Relaxed structures from a DFT study of interstitial H near the interface of Hf0.5Zr0.5O2/SiO2 on Si(001)

They can include metastable forms and reference structures, such as a clean host or a free molecule. Learned potentials proposed many of the starting structures, and made any amorphous part.

A periodic cell (H5Hf17O130Si122Zr16, charge -1), relaxed in HSE06:
290
Lattice="10.8885 0 0 0 10.8885 0 1.0861 -0.355 38.0228" pbc="T T T"
O 2.86 2.71 0.204
Si 4.038 3.834 0.305
O 8.318 8.092 0.261
Si 9.462 9.243 0.278
Si 1.597 1.713 0.439
Si 2.003 7.032 0.387
Si 4.105 9.372 0.448
Si 7.201 6.948 0.524
Si 7.511 1.772 0.554
Si 9.178 3.555 0.63
Si 2.828 0.036 1.641
Si 0.244 8.129 1.56
Si 8.482 0.002 1.719
Si 5.682 2.756 1.662
Si 3.028 5.445 1.732
Si 8.308 5.361 1.825
Si 5.634 8.175 1.768
Si 0.1 2.743 1.873
Si 4.277 1.363 2.993
Si 9.787 6.776 3.014
Si 1.528 9.513 3.018
Si 1.561 4.142 3.083
Si 4.338 6.784 3.146
Si 7.036 9.559 3.061
Si 9.778 1.274 3.206
Si 6.925 4.078 3.176
Si 5.632 0.012 4.398
Si 2.93 2.725 4.388
Si 2.912 8.173 4.403
Si 8.406 8.151 4.381
Si 8.35 2.687 4.455
Si 5.643 5.447 4.548
Si 0.216 5.473 4.455
Si 0.254 10.82 4.508
Si 6.981 1.347 5.799
Si 1.606 1.359 5.798
Si 4.249 4.066 5.818
Si 9.734 4.076 5.788
Si 1.568 6.83 5.798
Si 7.058 6.821 5.815
Si 4.286 9.529 5.777
Si 9.734 9.482 5.811
Si 8.362 -0.018 7.129
Si 0.216 2.715 7.144
Si 5.663 8.177 7.149
Si 2.952 0.006 7.171
Si 5.636 2.717 7.153
Si 8.394 5.436 7.175
Si 2.91 5.459 7.15
Si 0.205 8.145 7.178
Si 9.717 1.349 8.488
Si 4.312 1.369 8.539
Si 1.561 4.102 8.507
Si 7 4.071 8.51
Si 4.295 6.798 8.504
Si 1.571 9.518 8.51
Si 7.027 9.534 8.519
Si 9.744 6.794 8.552
Si 11.058 -0.031 9.841
Si 5.694 0.016 9.882
Si 8.35 2.697 9.864
Si 2.954 2.775 9.854
Si 5.649 5.435 9.872
Si 11.098 5.431 9.9
Si 2.953 8.172 9.868
Si 8.368 8.165 9.893
Si 1.559 1.37 11.089
Si 9.685 4.073 11.213
Si 1.587 6.813 11.229
Si 6.987 6.804 11.236
Si 4.353 9.529 11.211
Si 7.028 1.351 11.3
Si 4.318 4.099 11.286
Si 9.709 9.528 11.279
Si 2.965 0.077 12.418
Si 11.061 2.645 12.453
Si 2.97 5.515 12.618
Si 8.336 5.45 12.589
Si 5.681 8.177 12.641
Si 11.113 8.166 12.59
Si 8.333 -0.046 12.707
Si 5.68 2.725 12.67
Si 1.536 4.037 13.719
Si 1.668 9.6 13.765
Si 4.281 1.308 13.939
Si 9.731 6.808 13.938
Si 9.781 1.315 13.95
Si 7.01 4.116 14.049
Si 4.256 6.925 14.063
Si 7.008 9.47 14.161
Si 2.631 2.519 15.081
Si 10.936 5.174 15.074
Si 0.561 0.18 15.183
Si 8.719 2.957 15.216
Si 3.285 8.782 15.243
Si 5.105 10.398 15.24
Si 5.852 5.772 15.328
Si 8.251 7.844 15.478
O 1.567 1.394 15.588
O 9.841 4.077 15.662
O 7.069 6.764 15.767
H 0.837 5.801 16.153
O 3.05 3.313 16.427
H 5.387 -0.058 16.638
O 8.178 2.194 16.552
O 11.228 10.27 16.595
O 5.097 5.434 16.725
O 2.517 8.692 16.715
O 8.931 8.111 16.95
Si 1.313 9.396 17.58
O 6.486 3.606 17.864
Si 7.855 2.759 18.041
Si 2.586 3.391 17.98
O 10.055 5.947 17.98
O 1.07 4.004 18.075
Si 5.311 4.682 18.136
Si 9.806 7.533 18.209
O 11.245 8.27 18.229
O 9.226 3.52 18.494
O 2.658 1.921 18.612
O 3.829 4.225 18.632
Si 10.509 4.532 18.654
O 1.988 10.291 18.74
O 7.414 1.591 19.034
O 5.934 5.613 19.294
Si 2.08 0.787 19.601
O 9.029 7.776 19.629
O 0.569 1.273 19.951
O 6.629 10.148 20.006
O 10.732 4.787 20.215
Si 7.512 0.604 20.307
O 9.112 0.309 20.422
Si 6.375 5.277 20.823
O 2.95 0.642 20.938
Si 10.358 1.065 21.094
O 7.823 4.631 21.08
Si 9.22 8.049 21.23
Hf 5.987 8.886 21.366
O 5.284 4.245 21.46
O 6.366 6.758 21.492
O 10.408 9.001 21.556
O 7.093 1.232 21.715
O 3.253 5.823 21.693
Zr 9.722 4.509 21.838
O 10.007 2.46 21.902
O 4.138 8.298 21.87
O 7.88 8.639 22.036
O 9.351 6.652 22.095
O 2.884 3.211 22.233
Si 3.905 4.447 22.247
O 1.561 7.758 22.181
O 10.954 0.318 22.399
Si 3.028 7.253 22.4
O 5.374 10.344 22.642
Hf 3.209 1.119 22.872
Zr 0.7 9.294 23.143
O 11.284 4.79 23.159
O 2.589 10.034 23.347
Zr 7.586 6.714 23.353
Hf 6.553 0.908 23.621
O 4.929 2.026 23.613
O 1.588 1.853 23.74
O 6.461 5.121 23.83
O 3.846 4.707 23.886
O 8.853 4.907 23.929
Hf 10.441 1.603 24.013
O 8.403 2.028 24.049
O 3.347 7.283 24.068
O 5.872 7.686 24.071
Hf 1.884 3.855 24.216
Zr 4.421 9.274 24.204
Zr 10.431 6.059 24.725
O 11.448 7.891 24.684
O 10.639 -0.207 24.805
O 8.714 7.465 24.829
Zr 7.496 3.664 25.006
Hf 5.035 6.008 25.036
O 6.253 10.178 24.95
O 3.755 0.41 25.168
O 11.043 3.113 25.319
O 1.407 5.536 25.406
O 6.56 1.721 25.614
O 2.746 3.054 25.938
O 5.61 4.118 25.901
Hf 2.09 7.356 26.038
Zr 4.619 2.278 26.083
O 3.665 8.794 26.069
O 6.701 6.283 26.374
O 9.852 6.048 26.609
O 3.737 6.135 26.598
O 8.624 9.722 26.595
Hf 10.511 10.464 26.841
O 1.487 0.813 26.918
O 8.038 3.715 26.893
Hf 8.309 7.558 26.862
Zr 6.794 10.574 26.851
O 1.256 9.137 26.955
Zr 3.018 10.478 26.985
O 9.978 1.492 27.093
Hf 0.999 2.758 27.221
O 4.808 0.648 27.458
O 6.498 8.739 27.671
Zr 6.523 4.818 27.875
O 1.55 6.75 27.99
O 5.102 3.159 28.08
O 7.39 1.045 28.245
O 10.433 3.929 28.24
O 9.924 7.954 28.153
Hf 8.907 2.511 28.425
O 2.338 3.849 28.389
O 8.109 6.064 28.521
Zr 3.27 5.75 28.599
Hf 10.066 5.888 28.754
H 3.628 7.7 28.903
O 10.608 10.366 28.936
O 5.317 6.106 28.961
O 2.662 9.887 29.009
Zr 11.69 8.555 29.06
Zr 5.701 1.683 29.314
O 0.97 1.911 29.422
Hf 5.599 8.154 29.413
O 7.297 3.421 29.459
O 5.407 10.448 29.754
O 3.776 1.534 29.997
O 11.097 6.96 30.221
O 9.296 1.9 30.324
Hf 2.41 3.015 30.251
O 2.944 5.141 30.468
O 7.21 8.062 30.469
Zr 10.912 0.525 30.648
Hf 3.61 10.393 30.627
O 9.56 4.656 30.835
O 11.754 9.38 30.985
O 4.445 8.533 31.075
O 5.856 2.529 31.338
Zr 7.928 3.282 31.453
O 1.974 0.868 31.703
O 1.086 3.72 31.708
Si 10.602 4.506 32.042
Si 7.665 8.404 31.967
O 3.517 3.405 32.159
O 7.095 4.963 32.203
O 9.149 7.889 32.22
Hf 11.133 7.874 32.208
O 7.481 9.979 32.293
O 9.898 0.137 32.358
O 2.398 7.239 32.376
Zr 2.523 5.213 32.547
Si 4.838 2.619 32.601
O 7.835 1.733 32.681
O 11.232 5.825 32.713
O 3.203 9.864 32.84
O 6.532 7.634 32.931
Si 8.409 0.258 32.955
O 4.264 1.145 33.004
Si 2.752 0.501 33.095
O 4.75 5.987 33.064
Hf 4.063 7.988 33.064
O 9.833 3.594 33.18
Si 6.394 5.978 33.211
O 5.433 3.324 33.953
O 11.155 8.704 34.031
O 1.927 0.813 34.415
O 2.447 5.23 34.518
O 8.219 0.063 34.583
O 7.182 5.831 34.639
Si 10.01 3.436 34.824
O 3.422 7.649 34.949
O 11.53 2.902 35.222
O 8.832 2.476 35.336
O 9.623 4.887 35.414
O 9.258 7.442 35.377
O 3.501 2.539 35.468
Si 5.124 2.799 35.469
Si 2.454 6.481 35.536
Si 10.749 8.125 35.459
Si 7.826 1.233 35.618
O 6.219 1.584 35.62
Si 1.97 1.963 35.554
Si 8.481 6.041 35.589
O 11.832 6.991 35.849
O 5.445 3.788 36.734
O 10.792 9.206 36.713
O 1.883 1.257 37.017
O 2.872 5.899 37.007
O 8.172 0.775 37.129
O 7.867 5.981 37.098
H 10.754 3.641 37.335
H 5.841 9.59 37.264
O 4.106 7.887 38.013

A periodic cell (H5Hf17O130Si122Zr16, charge -1), relaxed in HSE06:
290
Lattice="10.8885 0 0 0 10.8885 0 1.0861 -0.355 38.0228" pbc="T T T"
O 3.038 8.248 0.002
O 2.878 2.713 0.225
Si 4.059 3.833 0.324
O 8.338 8.103 0.265
Si 9.486 9.249 0.276
Si 2.025 7.035 0.398
Si 1.62 1.709 0.46
Si 7.221 6.959 0.529
Si 4.124 9.377 0.462
Si 7.533 1.773 0.581
Si 9.196 3.557 0.65
Si 0.262 8.132 1.566
Si 2.849 0.037 1.66
Si 8.508 0.001 1.733
Si 5.7 2.757 1.681
Si 3.048 5.449 1.745
Si 8.323 5.369 1.833
Si 5.653 8.18 1.779
Si 0.119 2.744 1.888
Si 4.294 1.366 3.01
Si 9.803 6.782 3.022
Si 1.542 9.514 3.029
Si 1.578 4.146 3.095
Si 7.055 9.563 3.071
Si 9.796 1.277 3.221
Si 6.941 4.086 3.188
Si 4.356 6.789 3.157
Si 5.649 0.014 4.411
Si 2.944 2.729 4.401
Si 2.926 8.176 4.413
Si 8.421 8.154 4.392
Si 8.364 2.692 4.465
Si 0.23 5.477 4.464
Si 0.269 10.821 4.521
Si 5.657 5.452 4.56
Si 1.619 1.362 5.81
Si 6.994 1.353 5.809
Si 4.261 4.071 5.829
Si 9.746 4.08 5.797
Si 1.579 6.834 5.808
Si 7.071 6.825 5.825
Si 4.299 9.532 5.787
Si 9.745 9.486 5.822
Si 8.373 -0.013 7.138
Si 2.963 0.009 7.18
Si 0.226 2.718 7.153
Si 5.647 2.72 7.162
Si 8.404 5.439 7.184
Si 2.919 5.462 7.159
Si 0.216 8.148 7.187
Si 5.673 8.18 7.159
Si 4.321 1.374 8.547
Si 9.726 1.353 8.498
Si 1.568 4.107 8.515
Si 7.008 4.075 8.518
Si 4.303 6.802 8.513
Si 1.579 9.522 8.518
Si 7.035 9.539 8.527
Si 9.752 6.799 8.56
Si 11.065 -0.028 9.849
Si 5.7 0.02 9.889
Si 8.355 2.7 9.872
Si 2.959 2.778 9.861
Si 5.655 5.439 9.879
Si 11.104 5.434 9.907
Si 2.958 8.175 9.876
Si 8.374 8.169 9.899
Si 1.564 1.374 11.097
Si 9.688 4.078 11.219
Si 1.59 6.817 11.235
Si 6.991 6.811 11.241
Si 4.356 9.535 11.217
Si 7.032 1.355 11.307
Si 4.322 4.103 11.293
Si 9.713 9.532 11.286
Si 2.968 0.081 12.426
Si 11.061 2.648 12.458
Si 2.971 5.518 12.623
Si 8.339 5.456 12.593
Si 5.682 8.182 12.645
Si 11.114 8.167 12.597
Si 8.334 -0.044 12.713
Si 5.681 2.728 12.676
Si 1.534 4.042 13.723
Si 1.667 9.603 13.77
Si 4.281 1.313 13.948
Si 9.73 6.813 13.946
Si 9.778 1.32 13.954
Si 7.009 4.124 14.049
Si 4.253 6.933 14.064
Si 7.005 9.475 14.166
Si 2.625 2.521 15.084
Si 10.935 5.178 15.08
Si 0.555 0.181 15.186
Si 8.715 2.965 15.215
Si 5.103 10.402 15.248
Si 5.845 5.778 15.328
Si 3.281 8.788 15.25
Si 8.243 7.847 15.482
O 1.564 1.393 15.59
O 9.84 4.079 15.666
O 7.062 6.766 15.775
H 0.839 5.801 16.159
O 3.03 3.316 16.433
O 8.159 2.205 16.546
H 5.388 -0.057 16.646
O 11.22 10.271 16.596
O 5.073 5.438 16.716
O 2.511 8.697 16.722
O 8.92 8.123 16.953
Si 1.302 9.398 17.584
O 6.462 3.618 17.861
Si 7.83 2.769 18.034
Si 2.56 3.393 17.984
O 10.038 5.951 17.969
O 1.044 4.007 18.082
Si 5.281 4.688 18.128
Si 9.794 7.536 18.209
O 11.235 8.269 18.23
O 9.198 3.528 18.493
O 2.628 1.924 18.619
O 3.802 4.229 18.631
Si 10.483 4.539 18.654
O 1.97 10.293 18.748
O 7.388 1.598 19.02
O 5.891 5.625 19.288
Si 2.053 0.79 19.609
O 9.016 7.768 19.629
O 11.431 1.267 19.964
O 6.594 10.159 19.984
O 10.69 4.798 20.215
Si 7.488 0.606 20.288
O 9.085 0.298 20.397
Si 6.316 5.287 20.819
O 2.923 0.65 20.946
Si 10.315 1.063 21.091
O 7.765 4.649 21.08
Si 9.194 8.047 21.23
Hf 5.953 8.901 21.345
O 5.232 4.256 21.464
O 6.302 6.766 21.491
O 10.373 9.009 21.559
O 7.086 1.242 21.698
O 3.217 5.838 21.703
Zr 9.662 4.493 21.825
O 9.945 2.457 21.883
O 4.104 8.319 21.887
O 7.84 8.634 22.01
O 9.325 6.654 22.106
O 2.825 3.235 22.244
O 1.524 7.777 22.181
Si 3.861 4.46 22.266
O 10.892 0.325 22.412
Si 2.99 7.269 22.4
O 5.362 10.356 22.621
Hf 3.173 1.143 22.877
O 11.213 4.756 23.15
Zr 0.665 9.32 23.143
Zr 7.528 6.714 23.333
O 2.56 10.052 23.359
O 4.897 2.056 23.544
Hf 6.513 0.947 23.595
O 1.54 1.858 23.743
O 3.796 4.719 23.905
O 8.785 4.919 23.91
O 6.397 5.136 23.861
Hf 10.397 1.598 24.038
O 8.364 2.053 24.071
O 3.3 7.295 24.069
O 5.827 7.697 24.073
Hf 1.829 3.857 24.22
Zr 4.403 9.29 24.181
Zr 10.373 6.085 24.661
O 11.387 7.92 24.669
O 10.631 -0.198 24.839
O 8.652 7.502 24.789
O 6.229 10.218 24.928
Zr 7.444 3.697 25.034
Hf 4.977 6.041 25.062
O 3.746 0.459 25.157
O 11.002 3.095 25.346
O 1.347 5.56 25.337
O 6.493 1.777 25.599
O 5.551 4.172 25.949
O 2.697 3.074 25.959
Hf 2.042 7.364 25.983
O 3.667 8.804 26.045
Zr 4.579 2.342 26.144
O 6.641 6.337 26.392
O 9.754 6.038 26.53
O 3.664 6.183 26.629
O 8.589 9.777 26.561
Hf 8.281 7.615 26.823
Zr 6.772 10.636 26.818
O 1.461 0.801 26.932
O 7.955 3.765 26.928
Hf 10.499 10.418 26.888
Zr 3.02 10.499 26.941
O 1.292 9.12 26.952
O 9.955 1.463 27.162
Hf 0.96 2.741 27.243
O 4.789 0.691 27.472
O 6.496 8.81 27.67
Zr 6.469 4.921 27.915
O 1.355 6.626 27.861
O 9.941 8.011 28.031
O 5.066 3.216 28.134
O 7.353 1.092 28.233
O 10.396 3.948 28.223
Hf 8.872 2.548 28.43
O 2.276 3.866 28.42
O 8.084 6.128 28.511
Zr 3.116 5.777 28.628
Hf 10.084 5.945 28.637
O 5.174 6.322 28.921
O 2.782 9.857 28.942
Zr 0.933 8.497 29.045
O 10.685 10.323 28.962
Zr 5.699 1.719 29.335
O 0.973 1.907 29.44
O 7.273 3.458 29.49
H 2.795 7.53 29.452
Hf 5.724 8.28 29.48
O 5.437 10.459 29.797
O 3.779 1.515 30.009
O 11.041 6.976 30.181
O 9.283 1.871 30.305
Hf 2.422 2.999 30.28
O 2.984 5.074 30.494
O 7.332 8.143 30.472
Zr 10.927 0.514 30.638
Hf 3.593 10.379 30.626
O 9.564 4.603 30.884
O 1.002 9.361 30.976
O 4.467 8.524 31.06
O 5.871 2.501 31.367
Zr 7.95 3.278 31.464
O 2.002 0.858 31.715
O 1.107 3.691 31.74
Si 7.732 8.42 32.011
Si 10.623 4.484 32.07
O 3.532 3.373 32.202
O 7.105 4.953 32.205
Hf 11.193 7.871 32.189
O 9.205 7.894 32.26
O 9.931 0.112 32.356
O 2.433 7.216 32.38
O 7.511 9.981 32.358
Si 4.86 2.595 32.634
Zr 2.549 5.187 32.565
O 7.884 1.737 32.71
O 11.271 5.821 32.692
O 3.226 9.849 32.848
O 6.571 7.622 32.906
Si 8.457 0.264 32.986
O 4.292 1.123 33.043
Si 2.777 0.487 33.111
O 4.783 5.984 33.088
Hf 4.083 7.975 33.069
O 9.878 3.593 33.236
Si 6.425 5.973 33.218
O 5.464 3.311 33.976
O 11.209 8.689 34.021
O 1.948 0.806 34.429
O 2.47 5.224 34.534
O 8.29 0.077 34.616
O 7.227 5.836 34.637
Si 10.049 3.442 34.873
O 3.45 7.644 34.953
O 11.566 2.898 35.266
O 8.863 2.492 35.391
O 9.292 7.451 35.375
O 3.534 2.52 35.492
Si 5.156 2.786 35.492
O 9.664 4.898 35.454
Si 2.481 6.478 35.547
Si 10.787 8.127 35.453
Si 7.867 1.238 35.65
O 6.257 1.576 35.643
Si 2.002 1.949 35.577
Si 8.517 6.051 35.599
O 11.863 6.993 35.861
O 10.822 9.209 36.71
O 5.473 3.78 36.754
O 1.915 1.235 37.037
O 2.902 5.9 37.018
O 7.884 6.003 37.101
O 8.199 0.768 37.159
H 5.857 9.599 37.278
H 10.776 3.638 37.355
